Relaxed structures: amorphous Co68Ta20W12

A learned potential made each cell by melting and quenching, and DFT then relaxed it at 0 K.

A cell of the glass, with its volume free (Co68Ta20W12), relaxed in r2SCAN:
100
Lattice="10.8485 0 0 0 10.8485 0 0 0 10.8485" pbc="T T T"
W 0.276 9.682 0.004
Co 5.33 5.795 0.104
Co 4.989 3.295 0.297
Co 9.495 5.484 0.321
Ta 7.474 4.059 0.634
Co 3.065 5.239 0.658
Co 4.469 9.747 0.732
Ta 6.035 0.947 0.8
Co 8.379 1.782 0.808
Co 2.062 2.934 0.862
Co 8.954 10.215 0.967
Co 10.558 7.502 1.116
Co 10.612 1.098 1.393
W 0.785 5.179 1.554
Co 6.735 9.433 1.573
Ta 7.218 6.774 1.654
W 2.07 0.444 1.783
Co 4.781 7.695 2.03
Ta 2.233 8.476 1.985
Co 4.169 2.042 2.234
W 5.066 4.748 2.38
Co 8.742 8.434 2.49
Co 10.8 9.71 2.483
Co 6.621 2.558 2.603
Ta 9.448 3.235 2.718
Co 9.563 5.8 2.756
Co 0.913 2.68 2.916
Co 2.679 6.303 2.904
Ta 8.347 0.389 3.032
W 4.248 10.384 3.026
Co 2.85 3.852 3.102
Co 7.415 4.763 3.188
W 0.008 7.616 3.645
Co 5.794 6.561 3.846
W 0.12 0.615 4.037
Ta 6.363 8.947 4.017
Co 6.172 0.645 4.191
Co 2.606 1.467 4.154
Co 1.971 9.802 4.24
Ta 0.684 4.926 4.409
Co 3.97 8.197 4.461
Co 9.295 9.361 4.517
Ta 8.187 6.837 4.65
Ta 4.803 2.736 4.674
W 3.758 5.468 4.842
W 7.694 2.678 4.939
Co 9.105 4.59 5.169
Co 6.31 4.78 5.267
W 1.822 7.298 5.386
Co 3.984 0.026 5.491
Co 10.656 2.595 5.487
Co 8.993 0.692 5.649
Co 2.199 3.309 5.555
Co 7.546 9.615 6.013
Co 1.584 0.693 6.182
Co 5.991 7.185 6.179
Co 10.51 6.437 6.345
Ta 10.842 9.342 6.308
Co 2.647 9.28 6.549
Ta 6.092 0.661 6.8
Co 8.821 7.858 6.809
Co 3.805 2.247 6.892
Co 3.734 7.118 6.908
Co 5.028 9.202 6.948
Co 6.329 3.024 7.028
Co 8.765 2.707 7.123
Co 1.957 5.249 7.073
Ta 4.605 4.671 7.247
Ta 7.666 5.443 7.288
W 10.511 4.299 7.367
W 10.602 1.167 7.841
Co 1.493 2.745 7.782
Co 8.328 0.125 7.881
Co 1.418 7.404 7.988
Ta 3.145 0.413 8.275
Ta 7.118 8.541 8.355
Co 1.184 9.734 8.477
Co 5.379 6.747 8.655
Co 3.638 8.583 8.758
Co 9.669 9.352 8.778
Co 5.084 2.068 8.958
Ta 9.888 6.86 8.969
Co 3.123 5.977 9.067
Ta 7.605 2.105 9.211
Co 8.852 4.372 9.157
Co 6.1 4.33 9.25
Co 5.365 10.497 9.286
Ta 3.033 3.406 9.469
Co 0.903 5.059 9.613
Co 7.465 6.27 9.852
Co 9.678 0.684 9.988
Co 1.313 1.095 10.016
Co 7.505 10.391 10.123
Co 1.469 7.329 10.417
Co 2.618 9.819 10.41
Ta 10.489 3.01 10.472
Co 5.967 8.229 10.582
Co 8.539 8.188 10.727
Co 3.666 1.15 10.776
Co 3.744 7.496 10.773

A cell of the glass, with its volume free (Co68Ta20W12), relaxed in r2SCAN:
100
Lattice="10.8374 0 0 0 10.8374 0 0 0 10.8374" pbc="T T T"
Co 3.94 4.023 0.145
Co 3.285 8.421 0.248
Ta 5.832 1.679 0.264
Co 10.039 0.087 0.563
W 8.354 8.632 0.649
Co 1.599 3.64 0.709
Co 8.279 6.092 0.717
W 10.225 4.673 0.999
Co 4.508 6.276 0.972
Co 10.623 7.206 1.021
Co 1.47 1.11 1.247
Ta 1.005 9.335 1.327
Co 5.994 9.928 1.316
Co 7.892 3.438 1.499
Ta 3.621 10.677 1.552
Co 10.172 2.282 1.715
Co 3.426 2.415 1.837
Co 6.623 7.489 1.837
Ta 8.101 0.622 2.014
Co 5.417 3.531 1.971
Co 2.265 7.259 2.04
W 3.307 4.978 2.667
Co 9.591 9.313 2.684
Co 5.571 1.265 2.794
Co 0.763 5.558 2.924
Ta 6.46 5.334 2.956
Ta 9.038 6.759 2.986
Ta 4.502 7.787 3.029
Ta 1.251 3.034 3.167
Co 9.207 4.217 3.202
W 0.315 0.34 3.394
W 7.158 9.256 3.4
Co 0.477 7.94 3.499
Co 3.089 1.077 3.749
Co 2.44 9.302 3.728
Co 4.82 10.121 3.804
Co 6.995 2.994 3.908
Co 9.329 1.989 3.965
W 4.402 3.174 4.374
Co 2.432 6.903 4.385
Co 6.981 0.857 4.696
Co 6.662 7.186 4.697
Co 8.883 10.547 4.695
Co 4.505 5.919 4.826
Co 9.042 8.13 5.013
Co 2.307 4.58 5.073
Co 8.567 5.405 5.11
Co 10.468 3.877 5.176
Co 0.141 9.434 5.236
Co 1.605 2.225 5.442
Co 6.407 4.804 5.439
Ta 0.216 6.371 5.521
Co 4.189 8.497 5.743
W 2.214 10.779 5.697
Ta 4.99 0.194 6.038
Co 8.321 3.047 5.986
Co 6.945 9.21 5.966
Ta 10.352 1.185 6.193
Co 1.85 8.286 6.313
Co 6.025 2.535 6.429
Co 8.068 6.951 6.757
Co 4.603 4.544 6.905
W 3.007 6.225 6.898
Co 9.295 9.735 6.875
Ta 3.48 2.412 7.023
W 7.493 0.543 7.236
Ta 0.949 3.914 7.221
W 5.662 7.098 7.254
Co 9.598 5.246 7.52
Co 10.227 7.727 7.57
Ta 7.028 4.572 7.819
Ta 0.756 9.862 7.942
Co 3.288 10.704 7.95
Co 1.335 1.454 7.996
Co 5.556 9.532 8.049
Co 9.536 2.84 8.069
Co 1.116 6.404 8.278
Co 5.353 1.044 8.51
W 7.835 8.741 8.507
W 3.353 8.315 8.617
Co 9.458 0.544 8.798
Co 7.274 2.339 8.884
Co 2.672 4.167 8.923
Co 5.049 3.338 8.956
Co 4.611 5.811 9.173
Co 7.457 6.47 9.238
Co 0.244 4.632 9.543
Co 9.829 6.671 9.673
Co 8.738 4.306 9.829
Co 1.094 8.1 9.807
Co 9.972 9.286 9.775
Ta 3.149 1.751 9.993
Co 7.275 10.676 10.017
Ta 0.242 2.126 10.098
Co 4.555 10.327 10.07
Co 1.933 10.428 10.084
Ta 5.71 7.989 10.325
Co 8.565 2.026 10.684
Ta 2.18 5.997 10.738
Ta 6.328 4.784 10.764

A cell of the glass, with its volume free (Co68Ta20W12), relaxed in r2SCAN:
100
Lattice="10.8499 0 0 0 10.8499 0 0 0 10.8499" pbc="T T T"
Co 7.863 10.061 0.114
Co 5.873 7.756 0.242
Co 10.222 0.42 0.477
Co 4.254 2.755 0.488
Co 2.51 9.584 0.545
Co 8.248 1.775 0.606
Ta 9.206 4.39 0.634
Co 6.595 3.452 0.729
Ta 5.045 5.45 0.804
Ta 10.695 9.079 1.002
Co 2.664 4.714 1.126
W 8.135 7.64 1.051
Ta 1.641 1.569 1.317
Ta 6.12 0.78 1.454
Co 0.636 4.037 1.728
Ta 1.644 7.035 1.803
Co 3.764 0.406 1.886
Co 10.014 2.231 2.052
Co 10.118 6.387 2.087
Ta 4.222 8.626 2.165
Co 7.692 5.295 2.269
Co 6.662 9.215 2.318
Co 6.091 6.86 2.586
Ta 8.643 10.722 2.57
Co 1.994 9.675 2.792
W 7.607 2.814 2.943
Co 3.774 6.126 2.915
W 3.333 3.496 3.143
Co 5.595 4.439 3.086
Co 0.241 0.311 3.17
Co 5.192 2.01 3.366
Co 10.749 8.687 3.399
Co 0.839 2.658 3.696
Ta 9.562 4.55 3.826
Ta 8.395 7.543 3.804
Co 5.421 10.6 3.812
W 2.725 0.966 4.049
W 1.472 5.101 3.99
Co 2.479 7.692 4.171
Co 9.545 1.882 4.373
Co 10.725 6.798 4.56
W 5.409 7.91 4.62
Co 6.737 5.621 4.72
Co 7.36 9.54 4.687
Co 3.616 9.698 4.708
W 7.212 1.103 5.007
W 9.692 10.247 5.069
W 3.658 5.675 5.347
Co 1.26 9.446 5.306
Co 0.717 1.052 5.544
Ta 5.518 3.443 5.478
Co 4.607 1.15 5.836
W 2.573 3.064 5.783
Co 0.071 3.291 5.866
Co 8.246 3.542 5.885
Co 8.617 6.037 5.9
Co 1.553 6.83 6.199
Co 5.646 9.915 6.374
Co 10.631 5.353 6.451
Co 10.092 8.096 6.48
Co 3.449 8.3 6.538
Co 9.403 1.711 6.774
Co 5.459 6.632 6.791
Ta 7.539 8.029 6.772
Ta 2.651 0.022 6.938
Co 8.207 10.4 6.951
Co 6.708 4.63 7.364
Co 10.711 10.548 7.352
W 6.717 1.77 7.474
Co 4.237 4.623 7.451
Co 1.271 8.725 7.709
Co 1.008 1.933 7.819
Co 1.746 4.433 7.761
Ta 3.833 2.393 8.314
Co 0.269 6.659 8.255
W 2.928 6.655 8.333
Co 4.832 0.12 8.37
Co 10.35 3.709 8.354
Ta 8.765 5.734 8.452
Ta 5.201 8.434 8.592
Co 7.022 10.168 8.823
Ta 9.636 8.881 9.015
Ta 9.031 0.964 9.135
Co 5.403 6.059 9.111
Co 3.062 9.376 9.092
Co 8.071 3.307 9.273
Co 7.537 7.712 9.342
Co 5.753 3.772 9.389
Ta 1.087 0.061 9.585
Co 3.452 4.66 9.766
Co 6.198 1.477 9.912
Co 1.969 2.836 9.941
Co 1.218 8.019 10.015
Ta 0.938 5.323 10.203
Co 3.504 0.743 10.304
Co 10.584 2.595 10.414
Co 9.863 6.83 10.445
Co 7.313 5.632 10.533
Co 3.473 7.367 10.682
Co 5.051 9.895 10.746

A cell of the glass, with its volume free (Co68Ta20W12), relaxed in r2SCAN:
100
Lattice="10.8388 0 0 0 10.8388 0 0 0 10.8388" pbc="T T T"
Co 9.339 1.961 0.146
Co 4.785 2.146 0.11
Co 0.072 3.964 0.275
Ta 5.132 10.56 0.327
Co 7.792 10.76 0.312
Co 6.862 8.537 0.615
Co 2.877 9.277 0.616
Ta 2.919 3.387 0.808
Co 1.891 5.743 1.005
Ta 0.076 10.534 1.012
W 8.253 4.29 1.074
Co 0.733 2.01 1.191
Co 6.964 2.086 1.21
Co 6.334 6.115 1.154
Co 8.75 7.027 1.225
Co 0.607 7.98 1.23
Ta 4.06 7.191 1.714
Co 5.373 3.901 1.823
Co 3.074 0.694 1.862
Co 10.538 5.697 1.891
Co 8.833 9.363 1.945
Co 6.762 10.546 2.517
Co 5.233 1.438 2.573
Co 9.949 3.471 2.625
Co 1.339 4.039 2.604
Co 4.662 9.58 2.611
Ta 8.921 1.154 2.661
Ta 6.771 7.883 3.038
Co 8.413 5.624 3.113
Co 1.68 6.613 3.12
Ta 2.236 9.497 3.068
Co 3.317 2.644 3.191
Co 3.477 5.066 3.327
Co 7.498 3.242 3.414
Ta 9.891 7.649 3.525
Co 10.645 10.099 3.524
Ta 1.146 1.401 3.667
W 5.948 5.445 3.718
Co 3.907 7.595 4.072
Co 10.83 5.29 4.228
Co 8.235 9.767 4.217
Co 3.888 0.334 4.33
W 5.16 3.151 4.615
Co 10.109 2.984 4.849
Co 1.237 8.181 4.78
W 6.54 0.794 4.869
Co 5.71 9.254 4.876
W 1.946 3.692 4.97
Co 7.966 7.464 5.113
Ta 9.547 0.676 5.512
Ta 8.52 5.064 5.464
Co 1.336 10.572 5.524
Co 7.797 2.696 5.712
Ta 2.428 6.238 5.66
Co 10.06 9.028 5.756
Ta 5.477 6.827 5.942
Co 10.501 6.783 6.049
Ta 3.409 9.154 6.074
Ta 3.335 1.751 6.357
Co 4.454 4.614 6.438
Co 0.12 4.503 6.505
Co 0.781 2.03 6.736
Ta 7.567 9.428 6.68
Co 5.168 10.758 6.779
Co 5.662 2.338 6.963
Co 1.237 8.527 7.143
Co 7.551 0.949 7.325
Co 2.239 4.286 7.416
Co 7.484 6.876 7.435
Co 10.708 10.59 7.471
W 9.337 2.549 7.678
Ta 6.991 4.329 7.688
Co 5.41 8.432 7.733
Co 2.104 0.128 7.886
Co 9.403 5.478 7.942
Co 0.908 6.317 8.08
W 3.373 6.845 8.142
W 9.619 8.014 8.118
Co 5.552 6.052 8.624
Co 4.335 1.071 8.789
Co 2.183 2.466 8.831
Ta 4.372 3.668 8.778
Co 0.253 3.88 8.808
Co 3.552 9.424 8.926
Co 6.133 10.458 8.899
W 8.997 10.69 9.1
Co 7.361 8.642 9.175
Co 0.21 1.293 9.41
Ta 0.897 9.144 9.541
Ta 6.977 1.986 9.551
Co 8.726 3.97 9.612
Co 2.152 4.92 9.693
W 7.801 6.345 9.872
W 10.513 6.339 10.233
Co 4.983 7.938 10.172
Co 2.401 7.311 10.298
W 2.454 0.64 10.381
Co 6.29 4.238 10.364
Co 4.275 5.537 10.646
Co 9.381 8.716 10.587
